Relaxed structures from a DFT study of W substituting for Al at the Σ3 (112)[1-10] symmetric tilt grain boundary in CsCl-type RhAl

They can include metastable forms and reference structures, such as a clean host or a free molecule. Learned potentials proposed many of the starting structures, and made any amorphous part.

A periodic cell (Al95Rh96W), relaxed in r2SCAN with the first 24 atoms held:
192
Lattice="8.4246 5.159 0 -8.4246 5.159 0 0 0 29.5467" pbc="T T T"
Rh -2.107 2.631 0
Rh 2.106 2.631 0
Al -6.319 5.204 0
Al -2.106 5.204 0
Al 2.106 5.204 0
Al 6.318 5.204 0
Rh -2.106 7.79 0
Rh 2.106 7.79 0
Al 0 1.769 1.339
Al -4.212 6.928 1.339
Al 0 6.928 1.339
Al 4.212 6.928 1.339
Rh -4.213 4.329 1.374
Rh 0 4.329 1.374
Rh 4.213 4.329 1.374
Rh 0 9.488 1.374
Al 0 1.769 28.207
Rh -4.213 4.329 28.173
Rh 0 4.329 28.173
Rh 4.213 4.329 28.173
Al -4.212 6.928 28.207
Al 0 6.928 28.207
Al 4.212 6.928 28.207
Rh 0 9.488 28.173
Al -2.105 3.46 2.478
Al 2.107 3.461 2.478
Rh -6.318 6.054 2.508
Rh -2.105 6.054 2.507
Rh 2.107 6.054 2.508
Rh 6.319 6.054 2.508
Al -2.105 8.62 2.478
Al 2.107 8.62 2.478
Al 0.002 0.019 3.724
Al -4.21 5.177 3.724
Al 0.002 5.177 3.724
Al 4.214 5.178 3.724
Rh -4.21 2.592 3.772
Rh 0.002 2.592 3.772
Rh 4.213 2.592 3.772
Rh 0.002 7.751 3.771
Al -2.103 1.728 4.939
Al 2.109 1.728 4.94
Rh -2.103 4.312 4.949
Rh 6.321 4.312 4.948
Al -2.104 6.886 4.936
Al 2.109 6.887 4.94
Rh -6.315 4.312 4.95
Rh 2.108 4.312 4.95
Rh 0.004 0.863 6.171
Al -4.209 3.45 6.169
Al 0.004 3.45 6.169
Al 4.215 3.449 6.166
Rh -4.208 6.021 6.17
Rh 0.004 6.022 6.171
Rh 4.216 6.022 6.171
Al 0.005 8.608 6.166
Rh -2.101 2.586 7.378
Rh 2.111 2.583 7.381
Al -6.312 5.163 7.379
Al -2.101 5.161 7.378
Al 2.11 5.163 7.379
Al 6.324 5.164 7.372
Rh -2.101 7.741 7.374
Rh 2.111 7.742 7.382
Al 0.007 1.719 8.591
Rh -4.208 4.302 8.593
Rh 0.007 4.302 8.593
Rh 4.216 4.303 8.586
Al -4.206 6.875 8.589
Al 0.006 6.875 8.59
Al 4.217 6.878 8.591
Rh 0.008 9.462 8.586
Al -2.099 3.437 9.819
Al 2.115 3.441 9.821
Rh -6.308 6.016 9.814
Rh -2.1 6.01 9.808
Rh 2.11 6.016 9.814
Rh 6.325 6.011 9.799
Al -2.099 8.591 9.792
Al 2.111 8.599 9.821
Rh 0.016 2.572 10.998
Al -4.203 5.148 11.037
Al 0.006 5.148 11.037
Al 4.216 5.149 11.025
Rh -4.195 7.74 10.99
Rh -0.002 7.74 10.99
Rh 4.212 7.731 10.999
Al 0.012 10.308 11.025
Al -2.097 1.724 12.248
Rh 6.327 4.271 12.247
Al 2.123 1.709 12.287
Rh -6.313 4.28 12.259
Rh -2.097 4.268 12.259
Rh 2.117 4.28 12.259
Al -2.097 6.852 12.277
Al 2.106 6.868 12.287
Rh -0.046 0.813 13.399
Al -4.21 3.4 13.427
Al 0.015 3.399 13.427
Al 4.196 3.377 13.427
Rh -4.197 5.991 13.392
Rh 0.004 5.991 13.392
Rh 4.278 5.971 13.399
Al 0.035 8.536 13.427
Rh -2.095 2.538 14.773
Rh 2.105 2.541 14.773
Al -6.303 5.128 14.773
Al -2.096 5.113 14.773
Al 2.11 5.127 14.773
W 6.326 5.076 14.773
Rh -2.097 7.714 14.773
Rh 2.126 7.7 14.774
Rh -0.047 0.814 16.148
Al -4.21 3.4 16.119
Al 0.015 3.4 16.12
Al 4.196 3.378 16.119
Rh 4.277 5.972 16.147
Al 0.034 8.537 16.119
Rh -4.198 5.992 16.155
Rh 0.003 5.992 16.154
Al -2.098 1.724 17.299
Al 2.123 1.709 17.26
Rh -6.313 4.28 17.288
Rh -2.098 4.268 17.288
Rh 2.117 4.28 17.287
Rh 6.327 4.272 17.3
Al -2.098 6.853 17.27
Al 2.106 6.868 17.26
Rh 0.016 2.572 18.548
Al -4.203 5.149 18.509
Al 0.006 5.149 18.509
Al 4.215 5.149 18.522
Rh 4.212 7.731 18.548
Al 0.011 10.309 18.522
Rh -4.195 7.74 18.556
Rh -0.002 7.741 18.556
Al -2.099 3.437 19.727
Al 2.115 3.441 19.726
Rh -6.309 6.017 19.733
Rh -2.1 6.01 19.738
Rh 2.11 6.017 19.733
Rh 6.325 6.011 19.748
Al 2.111 8.6 19.725
Al -2.099 8.591 19.755
Al 0.007 1.719 20.956
Rh -4.208 4.303 20.953
Rh 0.007 4.303 20.953
Rh 4.216 4.304 20.961
Al -4.207 6.876 20.957
Al 0.006 6.875 20.957
Al 4.217 6.878 20.956
Rh 0.008 9.463 20.961
Rh -2.101 2.586 22.168
Rh 2.111 2.584 22.165
Al -6.312 5.164 22.168
Al -2.101 5.162 22.169
Al 2.109 5.164 22.168
Al 6.323 5.164 22.174
Rh -2.101 7.741 22.173
Rh 2.111 7.743 22.165
Rh 0.004 0.864 23.376
Al 0.004 3.45 23.377
Al 4.215 3.45 23.381
Al -4.209 3.45 23.377
Rh -4.208 6.022 23.376
Rh 0.004 6.022 23.376
Rh 4.216 6.023 23.375
Al 0.005 8.609 23.381
Al -2.103 1.729 24.607
Al 2.109 1.728 24.606
Rh -6.315 4.312 24.596
Rh -2.103 4.312 24.598
Rh 2.108 4.312 24.596
Rh 6.321 4.312 24.598
Al -2.104 6.886 24.61
Al 2.109 6.887 24.606
Al 0.002 0.019 25.823
Rh -4.211 2.592 25.774
Rh 0.002 2.592 25.774
Rh 4.213 2.592 25.775
Al -4.21 5.178 25.823
Al 0.002 5.177 25.823
Al 4.214 5.178 25.823
Rh 0.002 7.751 25.775
Rh -6.317 6.054 27.038
Rh -2.105 6.054 27.039
Rh 2.107 6.054 27.038
Rh 6.319 6.054 27.039
Al -2.105 3.461 27.069
Al 2.107 3.461 27.069
Al -2.105 8.62 27.069
Al 2.107 8.62 27.068

A periodic cell (Al95Rh96W), relaxed in r2SCAN with the first 24 atoms held:
192
Lattice="8.4246 5.159 0 -8.4246 5.159 0 0 0 29.5467" pbc="T T T"
Rh -2.107 2.631 0
Rh 2.106 2.631 0
Al -6.319 5.204 0
Al -2.106 5.204 0
Al 2.106 5.204 0
Al 6.318 5.204 0
Rh -2.106 7.79 0
Rh 2.106 7.79 0
Al 0 1.769 1.339
Al -4.212 6.928 1.339
Al 0 6.928 1.339
Al 4.212 6.928 1.339
Rh -4.213 4.329 1.374
Rh 0 4.329 1.374
Rh 4.213 4.329 1.374
Rh 0 9.488 1.374
Al 0 1.769 28.207
Rh -4.213 4.329 28.173
Rh 0 4.329 28.173
Rh 4.213 4.329 28.173
Al -4.212 6.928 28.207
Al 0 6.928 28.207
Al 4.212 6.928 28.207
Rh 0 9.488 28.173
Al -2.105 3.464 2.479
Al 2.107 3.463 2.479
Rh -6.317 6.057 2.508
Rh -2.105 6.057 2.508
Rh 2.107 6.057 2.508
Rh 6.319 6.057 2.508
Al -2.105 8.622 2.479
Al 2.107 8.622 2.479
Al 0.002 0.024 3.724
Al -4.21 5.183 3.724
Al 0.002 5.183 3.724
Al 4.215 5.183 3.724
Rh -4.21 2.597 3.773
Rh 0.001 2.597 3.773
Rh 4.214 2.597 3.773
Rh 0.002 7.756 3.772
Al -2.103 1.735 4.941
Al 2.109 1.735 4.94
Rh -6.314 4.321 4.949
Al -2.103 6.894 4.94
Al 2.109 6.894 4.941
Rh -2.104 4.32 4.95
Rh 2.109 4.32 4.951
Rh 6.321 4.32 4.951
Rh 0.005 0.873 6.172
Al -4.208 3.459 6.168
Al 0.003 3.459 6.168
Al 4.216 3.459 6.167
Rh -4.208 6.033 6.173
Rh 0.004 6.032 6.172
Rh 4.216 6.031 6.173
Al 0.005 8.618 6.168
Rh -2.102 2.596 7.379
Rh 2.112 2.595 7.379
Al -6.312 5.174 7.378
Al -2.101 5.174 7.379
Al 2.11 5.175 7.38
Al 6.324 5.175 7.38
Rh -2.101 7.754 7.38
Rh 2.112 7.755 7.379
Al 0.008 1.733 8.59
Rh -4.206 4.316 8.59
Rh 0.004 4.317 8.59
Rh 4.218 4.312 8.591
Al -4.206 6.893 8.596
Al 0.005 6.892 8.59
Al 4.218 6.891 8.592
Rh 0.008 9.476 8.59
Al -2.101 3.453 9.819
Al 2.111 3.455 9.817
Rh -6.305 6.032 9.812
Rh -2.107 6.032 9.812
Rh 2.108 6.031 9.809
Rh 6.331 6.031 9.808
Al -2.097 8.614 9.818
Al 2.116 8.611 9.819
Rh -4.204 2.596 10.996
Rh 0.006 2.595 10.99
Rh 4.22 2.618 11.036
Al -8.398 5.172 11.03
Al -4.204 5.164 11.033
Al -0.011 5.172 11.03
Al 4.22 5.176 11.012
Rh 0.01 7.755 10.99
Al -2.09 1.723 12.282
Al 2.103 1.71 12.28
Rh -6.306 4.28 12.258
Rh -2.101 4.279 12.257
Rh 2.092 4.29 12.254
Rh 6.349 4.291 12.255
Al -2.086 6.868 12.278
Al 2.107 6.883 12.282
Rh 0.013 0.854 13.39
Al -4.204 3.411 13.44
Al -0.009 3.412 13.435
Rh -4.202 6.007 13.383
Rh 0.006 6.013 13.39
Rh 4.221 5.989 13.361
Al 0.026 8.572 13.435
W 4.22 3.441 13.551
Rh -2.097 2.547 14.769
Rh 2.089 2.541 14.779
Al -6.308 5.121 14.783
Al -2.097 5.121 14.783
Al 2.087 5.136 14.794
Al 6.355 5.136 14.793
Rh -2.07 7.7 14.777
Rh 2.116 7.706 14.768
Al -4.204 3.378 16.118
Al -0.005 3.381 16.125
Rh 4.221 5.967 16.146
Al 0.022 8.54 16.125
Rh 0.005 0.821 16.161
Al 4.221 3.378 16.197
Rh -4.205 5.982 16.162
Rh 0.012 5.98 16.161
Al -2.101 1.686 17.258
Al 2.11 1.683 17.264
Rh -6.307 4.25 17.293
Rh -2.102 4.25 17.293
Rh 2.102 4.248 17.303
Rh 6.338 4.249 17.302
Al -2.094 6.842 17.264
Al 2.116 6.844 17.258
Al -4.205 5.13 18.507
Al 0.003 5.132 18.512
Al 4.219 5.13 18.508
Rh 4.219 7.71 18.548
Al 0.011 10.291 18.512
Rh 0.006 2.558 18.559
Rh -4.205 7.714 18.57
Rh 0.008 7.717 18.559
Al -2.1 3.422 19.725
Al 2.11 3.423 19.73
Rh -6.311 5.997 19.738
Rh -2.101 5.997 19.738
Rh 2.113 5.999 19.737
Rh 6.324 5.999 19.736
Al -2.098 8.582 19.73
Al 2.113 8.581 19.725
Al 0.005 1.704 20.955
Rh -4.207 4.286 20.952
Rh 0.005 4.29 20.957
Rh 4.218 4.29 20.959
Al -4.207 6.86 20.962
Al 0.006 6.863 20.955
Al 4.218 6.861 20.953
Rh 0.005 9.449 20.957
Rh -2.102 2.572 22.166
Rh 2.11 2.572 22.168
Al -6.314 5.15 22.167
Al -2.101 5.151 22.166
Al 2.111 5.152 22.166
Al 6.323 5.152 22.166
Rh -2.101 7.731 22.168
Rh 2.111 7.732 22.166
Rh 0.003 0.854 23.375
Al -4.209 3.439 23.376
Al 0.003 3.44 23.377
Al 4.216 3.44 23.378
Rh -4.209 6.011 23.375
Rh 0.004 6.013 23.376
Rh 4.216 6.013 23.375
Al 0.004 8.599 23.378
Al -2.104 1.721 24.606
Al 2.108 1.721 24.606
Rh -6.316 4.305 24.596
Rh -2.104 4.305 24.596
Rh 2.109 4.305 24.596
Rh 6.321 4.305 24.596
Al -2.103 6.88 24.606
Al 2.109 6.88 24.606
Al 0.002 0.014 25.822
Rh -4.211 2.587 25.774
Rh 0.001 2.587 25.774
Rh 4.214 2.587 25.774
Al -4.21 5.172 25.823
Al 0.002 5.173 25.822
Al 4.214 5.173 25.822
Rh 0.002 7.746 25.774
Rh -6.317 6.051 27.038
Rh -2.105 6.051 27.038
Rh 2.107 6.051 27.038
Rh 6.319 6.052 27.038
Al -2.105 3.458 27.068
Al 2.107 3.458 27.068
Al -2.105 8.617 27.068
Al 2.107 8.617 27.068

A periodic cell (Al95Rh96W), relaxed in r2SCAN with the first 24 atoms held:
192
Lattice="8.4246 5.159 0 -8.4246 5.159 0 0 0 29.5467" pbc="T T T"
Rh -2.107 2.631 0
Rh 2.106 2.631 0
Al -6.319 5.204 0
Al -2.106 5.204 0
Al 2.106 5.204 0
Al 6.318 5.204 0
Rh -2.106 7.79 0
Rh 2.106 7.79 0
Al 0 1.769 1.339
Al -4.212 6.928 1.339
Al 0 6.928 1.339
Al 4.212 6.928 1.339
Rh -4.213 4.329 1.374
Rh 0 4.329 1.374
Rh 4.213 4.329 1.374
Rh 0 9.488 1.374
Al 0 1.769 28.207
Rh -4.213 4.329 28.173
Rh 0 4.329 28.173
Rh 4.213 4.329 28.173
Al -4.212 6.928 28.207
Al 0 6.928 28.207
Al 4.212 6.928 28.207
Rh 0 9.488 28.173
Al -2.105 3.461 2.478
Al 2.107 3.461 2.478
Rh -6.318 6.055 2.507
Rh -2.105 6.055 2.507
Rh 2.107 6.055 2.507
Rh 6.319 6.054 2.507
Al -2.105 8.62 2.478
Al 2.107 8.62 2.479
Al 0.002 0.02 3.724
Al -4.211 5.179 3.723
Al 0.002 5.179 3.723
Al 4.214 5.179 3.724
Rh -4.21 2.593 3.771
Rh 0.001 2.593 3.772
Rh 4.214 2.594 3.773
Rh 0.002 7.753 3.773
Al -2.103 1.73 4.939
Al 2.108 1.73 4.939
Rh -2.103 4.315 4.949
Al -2.103 6.89 4.938
Al 2.11 6.89 4.938
Rh -6.315 4.315 4.951
Rh 2.109 4.315 4.951
Rh 6.321 4.315 4.95
Rh 0.004 0.865 6.173
Al -4.209 3.451 6.165
Al 0.004 3.45 6.165
Al 4.216 3.453 6.17
Rh -4.208 6.025 6.171
Rh 0.005 6.026 6.171
Rh 4.216 6.024 6.172
Al 0.004 8.612 6.169
Rh -2.102 2.584 7.378
Rh 2.111 2.587 7.379
Al -6.314 5.167 7.379
Al -2.101 5.163 7.368
Al 2.111 5.167 7.379
Al 6.323 5.165 7.381
Rh -2.101 7.745 7.378
Rh 2.112 7.746 7.379
Al 0.003 1.721 8.591
Rh -4.205 4.306 8.586
Rh 0.002 4.306 8.585
Rh 4.215 4.306 8.596
Al -4.209 6.882 8.591
Al 0.008 6.882 8.591
Al 4.221 6.879 8.591
Rh 0.009 9.465 8.596
Al -2.099 3.438 9.817
Al 2.1 3.449 9.815
Rh -6.315 6.025 9.812
Rh -2.1 6.017 9.82
Rh 2.115 6.025 9.812
Rh 6.325 6.017 9.817
Al -2.1 8.606 9.813
Al 2.126 8.608 9.815
Rh -4.197 2.579 10.996
Rh 0 2.579 10.997
Rh 4.212 2.582 11.004
Al -4.219 5.139 11.02
Al 0.021 5.139 11.02
Al -8.413 5.156 11.04
Al 4.214 5.156 11.04
Rh 0.013 7.742 11.003
Al -2.098 1.704 12.296
Al 2.098 1.713 12.289
Rh -6.308 4.273 12.263
Rh -2.098 4.264 12.278
Rh 2.112 4.273 12.263
Rh 6.326 4.272 12.272
W -2.099 6.859 12.346
Al 2.131 6.872 12.288
Rh 0.005 0.839 13.396
Al -4.212 3.387 13.447
Al 0.016 3.387 13.447
Rh -4.22 5.986 13.38
Rh 0.026 5.988 13.38
Rh 4.224 5.997 13.396
Al 4.188 3.421 13.455
Al 0.04 8.581 13.455
Rh -2.097 2.536 14.784
Rh 2.114 2.539 14.786
Al -6.331 5.118 14.8
Al -2.096 5.107 14.816
Al 2.136 5.118 14.799
Al 6.327 5.135 14.8
Rh -2.095 7.718 14.791
Rh 2.117 7.7 14.786
Al -4.205 3.388 16.128
Al 0.01 3.388 16.128
Al 4.221 3.395 16.138
Al 0.009 8.554 16.139
Rh 0.005 0.831 16.164
Rh -4.204 5.99 16.155
Rh 0.009 5.991 16.154
Rh 4.223 5.99 16.164
Al -2.099 1.699 17.271
Al 2.113 1.7 17.266
Rh -6.309 4.267 17.297
Rh -2.098 4.264 17.297
Rh 2.112 4.267 17.296
Rh 6.327 4.26 17.305
Al -2.098 6.853 17.277
Al 2.115 6.859 17.267
Al -4.205 5.145 18.511
Al 0.006 5.145 18.51
Al 4.219 5.145 18.514
Al 0.007 10.304 18.515
Rh 0.007 2.572 18.561
Rh -4.207 7.729 18.562
Rh 0.009 7.729 18.562
Rh 4.219 7.731 18.561
Al -2.1 3.434 19.731
Al 2.112 3.434 19.73
Rh -6.312 6.008 19.738
Rh -2.1 6.008 19.74
Rh 2.113 6.008 19.738
Rh 6.325 6.01 19.741
Al -2.1 8.592 19.733
Al 2.113 8.593 19.73
Al 0.006 1.713 20.958
Rh -4.207 4.3 20.959
Rh 0.005 4.3 20.959
Rh 4.217 4.299 20.959
Al -4.207 6.872 20.958
Al 0.006 6.871 20.958
Al 4.217 6.872 20.958
Rh 0.006 9.458 20.959
Rh -2.102 2.58 22.169
Rh 2.111 2.579 22.168
Al -6.314 5.159 22.168
Al -2.102 5.159 22.169
Al 2.11 5.159 22.168
Al 6.323 5.159 22.169
Rh -2.102 7.739 22.169
Rh 2.11 7.738 22.168
Rh 0.004 0.86 23.377
Al -4.209 3.446 23.379
Al 0.004 3.446 23.379
Al 4.216 3.446 23.379
Rh -4.209 6.019 23.377
Rh 0.004 6.019 23.377
Rh 4.216 6.019 23.377
Al 0.003 8.605 23.378
Al -2.104 1.725 24.607
Al 2.109 1.725 24.607
Rh -6.316 4.309 24.597
Rh -2.104 4.309 24.598
Rh 2.109 4.309 24.597
Rh 6.321 4.309 24.597
Al -2.104 6.884 24.607
Al 2.109 6.884 24.607
Al 0.002 0.017 25.823
Rh -4.211 2.59 25.774
Rh 0.002 2.59 25.774
Rh 4.214 2.59 25.775
Al -4.211 5.175 25.823
Al 0.002 5.175 25.823
Al 4.214 5.176 25.823
Rh 0.001 7.749 25.775
Rh -6.317 6.053 27.038
Rh -2.105 6.053 27.038
Rh 2.107 6.053 27.038
Rh 6.319 6.053 27.039
Al -2.105 3.459 27.069
Al 2.107 3.459 27.069
Al -2.105 8.619 27.068
Al 2.107 8.618 27.068

A slab (Al95Rh96W), relaxed in r2SCAN with the first 24 atoms held:
192
Lattice="8.4246 5.159 0 -8.4246 5.159 0 0 0 41.01" pbc="T T F"
Rh -4.213 4.344 18.525
Rh 0 4.344 18.525
Rh 4.213 4.344 18.525
Rh 0 9.503 18.525
Al 0 1.785 18.557
Al -4.212 6.944 18.557
Al 0 6.944 18.557
Al 4.212 6.944 18.557
Rh -2.107 2.648 19.896
Rh 2.106 2.648 19.896
Al -6.319 5.22 19.896
Al -2.106 5.22 19.896
Al 2.106 5.22 19.896
Al 6.318 5.22 19.896
Rh -2.106 7.807 19.896
Rh 2.106 7.807 19.896
Al 0 1.784 21.236
Al -4.212 6.943 21.236
Al 0 6.943 21.236
Al 4.212 6.943 21.236
Rh -4.213 4.344 21.27
Rh 0 4.344 21.27
Rh 4.213 4.344 21.27
Rh 0 9.503 21.27
Al -4.218 3.422 6.514
Al -0.005 3.422 6.514
Al 4.207 3.422 6.514
Al -0.005 8.581 6.514
Rh -0.005 0.833 6.588
Rh -4.218 5.992 6.588
Rh -0.006 5.992 6.588
Rh 4.207 5.992 6.588
Al -2.112 1.674 7.527
Al 2.1 1.674 7.527
Al -2.112 6.833 7.527
Al 2.1 6.833 7.527
Rh -6.324 4.23 7.652
Rh -2.112 4.23 7.652
Rh 2.101 4.23 7.652
Rh 6.313 4.23 7.652
Rh -0.007 2.568 8.916
Al -4.219 5.153 8.859
Al -0.007 5.153 8.859
Al 4.205 5.153 8.859
Rh -4.22 7.727 8.916
Rh -0.007 7.727 8.916
Rh 4.205 7.727 8.916
Al -0.007 10.312 8.859
Al -2.113 3.44 10.039
Al 2.099 3.44 10.039
Al -2.113 8.599 10.039
Al 2.099 8.599 10.039
Rh -6.325 6.023 10.102
Rh -2.113 6.023 10.102
Rh 2.099 6.023 10.102
Rh 6.311 6.023 10.102
Al -0.006 1.722 11.295
Rh -4.219 4.301 11.305
Rh -0.006 4.301 11.305
Rh 4.206 4.301 11.305
Al -4.218 6.881 11.295
Al -0.006 6.881 11.295
Al 4.206 6.881 11.295
Rh -0.007 9.46 11.305
Rh -2.112 2.6 12.523
Rh 2.1 2.6 12.523
Al -6.324 5.172 12.502
Al -2.111 5.172 12.502
Al 2.101 5.172 12.502
Al 6.313 5.172 12.502
Rh -2.112 7.759 12.523
Rh 2.1 7.759 12.523
Rh -0.004 0.874 13.722
Al -4.217 3.461 13.721
Al -0.004 3.461 13.721
Al 4.208 3.461 13.721
Rh -4.217 6.033 13.722
Rh -0.004 6.033 13.722
Rh 4.208 6.033 13.722
Al -0.004 8.62 13.721
Al -2.109 1.743 14.948
Al 2.103 1.743 14.948
Rh -6.322 4.329 14.946
Rh -2.109 4.329 14.946
Rh 2.103 4.329 14.946
Rh 6.315 4.329 14.946
Al -2.11 6.902 14.948
Al 2.103 6.902 14.948
Rh -4.215 2.607 16.123
Rh -0.002 2.607 16.123
Rh 4.21 2.607 16.123
Rh -0.002 7.765 16.123
Al -0.002 0.033 16.169
Al -4.215 5.192 16.169
Al -0.002 5.192 16.169
Al 4.21 5.192 16.169
Al -2.107 3.476 17.414
Al 2.105 3.476 17.414
Rh -6.32 6.069 17.387
Rh -2.108 6.069 17.387
Rh 2.105 6.069 17.388
Rh 6.317 6.069 17.388
Al -2.107 8.635 17.414
Al 2.105 8.635 17.413
Al -2.107 3.476 22.376
Al 2.105 3.476 22.377
Rh -6.32 6.069 22.406
Rh -2.107 6.069 22.406
Rh 2.105 6.069 22.407
Rh 6.317 6.069 22.407
Al -2.107 8.635 22.377
Al 2.105 8.634 22.376
Al -0.002 0.034 23.625
Al -4.215 5.193 23.624
Al -0.002 5.193 23.624
Al 4.21 5.193 23.625
Rh -4.214 2.607 23.672
Rh -0.002 2.608 23.671
Rh 4.21 2.608 23.671
Rh -0.002 7.767 23.672
Al -2.11 1.743 24.84
Al 2.103 1.742 24.84
Rh -2.11 4.327 24.85
Al -2.11 6.902 24.839
Al 2.104 6.901 24.84
Rh -6.322 4.327 24.85
Rh 2.103 4.326 24.852
Rh 6.315 4.327 24.852
Rh -0.005 0.881 26.072
Al -4.217 3.464 26.073
Al -0.005 3.465 26.073
Al 4.208 3.465 26.073
Rh -4.217 6.039 26.072
Rh -0.005 6.04 26.072
Rh 4.208 6.038 26.074
Al -0.003 8.624 26.073
Rh -2.113 2.596 27.281
Rh 2.101 2.596 27.281
Al -6.324 5.174 27.277
Al -2.112 5.174 27.277
Al 2.101 5.176 27.281
Al 6.313 5.176 27.281
Rh -2.112 7.755 27.28
Rh 2.101 7.754 27.281
Al -0.006 1.733 28.508
Rh -4.219 4.317 28.491
Rh -0.009 4.32 28.489
Rh 4.206 4.314 28.495
Al -4.219 6.893 28.505
Al -0.008 6.892 28.508
Al 4.206 6.891 28.515
Rh -0.005 9.479 28.489
Al -2.117 3.437 29.71
Al 2.099 3.441 29.714
Rh -6.315 6.023 29.701
Rh -2.125 6.023 29.701
Rh 2.095 6.018 29.704
Rh 6.316 6.017 29.705
Al -2.113 8.6 29.713
Al 2.102 8.596 29.71
Rh -4.221 2.586 30.921
Rh -0.011 2.588 30.905
Rh -0.006 7.747 30.905
Al 0.014 0.009 30.961
Rh 4.203 2.604 30.961
Al -4.22 5.162 30.974
Al -0.032 5.168 30.96
Al 4.204 5.165 30.963
Al -2.106 1.704 32.146
Al 2.091 1.693 32.146
Rh -6.318 4.281 32.092
Rh -2.125 4.279 32.092
Rh 2.061 4.282 32.097
Rh 6.344 4.279 32.097
Al -2.107 6.851 32.144
Al 2.087 6.865 32.146
Rh 0.006 0.792 33.357
Rh -4.219 5.936 33.388
Rh -0.025 5.95 33.356
Rh 4.201 5.931 33.352
Al -4.222 3.403 33.521
Al -0.03 3.394 33.496
W 4.202 3.427 33.545
Al 0.012 8.553 33.493
Rh -2.12 2.522 34.413
Rh 2.113 2.548 34.437
Rh -2.132 7.707 34.435
Rh 2.1 7.683 34.413
Al -6.339 5.106 34.5
Al -2.102 5.104 34.5
Al 6.331 5.136 34.55
Al 2.071 5.136 34.552
